Relaxed point defects in NbSi2 (P6222)

Each is one defect in a periodic cell, named by the atoms that it adds and removes. Nearby atoms may have rearranged, and its site needn't be the most stable one. Unless it was free, the lattice is the bulk crystal's, which may come from another functional.

Re in place of one Nb atom (Nb23ReSi48), relaxed in r2SCAN:
72
Lattice="4.7955 8.3061 0 4.7955 -8.3061 0 0 0 -13.1587" pbc="T T T"
Si 2.401 -2.821 -13.157
Si 7.197 -2.832 -13.157
Nb 4.799 4.155 -13.154
Si 4.818 -6.985 -13.148
Si 4.78 -1.317 -13.149
Nb 5.988 -6.219 -10.963
Si 3.55 -4.812 -10.963
Si 6.047 -3.49 -10.962
Nb 3.609 -2.084 -10.963
Si 5.934 -0.657 -10.967
Si 1.165 -0.639 -10.988
Si 3.637 0.642 -10.987
Si 8.459 0.661 -10.966
Nb 5.976 2.072 -10.977
Si 3.537 3.495 -10.97
Si 6.061 4.815 -10.969
Nb 3.622 6.239 -10.977
Nb 3.603 -6.229 -8.774
Si 6.059 -4.811 -8.769
Si 3.539 -3.492 -8.769
Nb 1.205 -2.071 -8.779
Nb 5.995 -2.073 -8.774
Si 3.655 -0.657 -8.772
Si 8.459 -0.657 -8.774
Si 1.147 0.66 -8.773
Si 5.935 0.661 -8.775
Nb 3.597 2.075 -8.779
Si 6.054 3.491 -8.775
Si 3.544 4.819 -8.776
Si 4.801 -6.985 -6.577
Nb 4.799 -4.151 -6.577
Si 2.401 -2.83 -6.578
Si 7.197 -2.83 -6.578
Si 4.797 -1.317 -6.577
Nb 2.401 0.002 -6.578
Nb 7.197 0.002 -6.578
Si 4.797 1.321 -6.579
Si 2.401 2.834 -6.578
Si 7.197 2.834 -6.578
Nb 4.799 4.155 -6.579
Si 4.801 6.989 -6.579
Si 3.544 -4.815 -4.38
Si 6.054 -3.487 -4.381
Nb 3.597 -2.071 -4.377
Si 1.147 -0.657 -4.384
Si 5.935 -0.657 -4.382
Si 3.656 0.661 -4.384
Si 8.459 0.661 -4.382
Nb 1.206 2.075 -4.377
Nb 5.995 2.077 -4.382
Si 3.54 3.496 -4.387
Si 6.059 4.814 -4.387
Nb 3.603 6.233 -4.383
Nb 3.622 -6.235 -2.179
Si 6.061 -4.811 -2.187
Si 3.537 -3.491 -2.186
Nb 5.976 -2.067 -2.179
Si 8.459 -0.657 -2.19
Si 3.637 -0.638 -2.169
Si 1.165 0.642 -2.169
Si 5.934 0.661 -2.189
Nb 3.61 2.088 -2.193
Si 6.047 3.495 -2.194
Si 3.551 4.816 -2.194
Nb 5.989 6.223 -2.194
Nb 4.799 -4.152 -0.002
Re 2.402 0.002 0.001
Nb 7.197 0.001 0.001
Si 4.78 1.321 -0.008
Si 2.401 2.825 0.001
Si 7.197 2.835 0.001
Si 4.819 6.989 -0.008
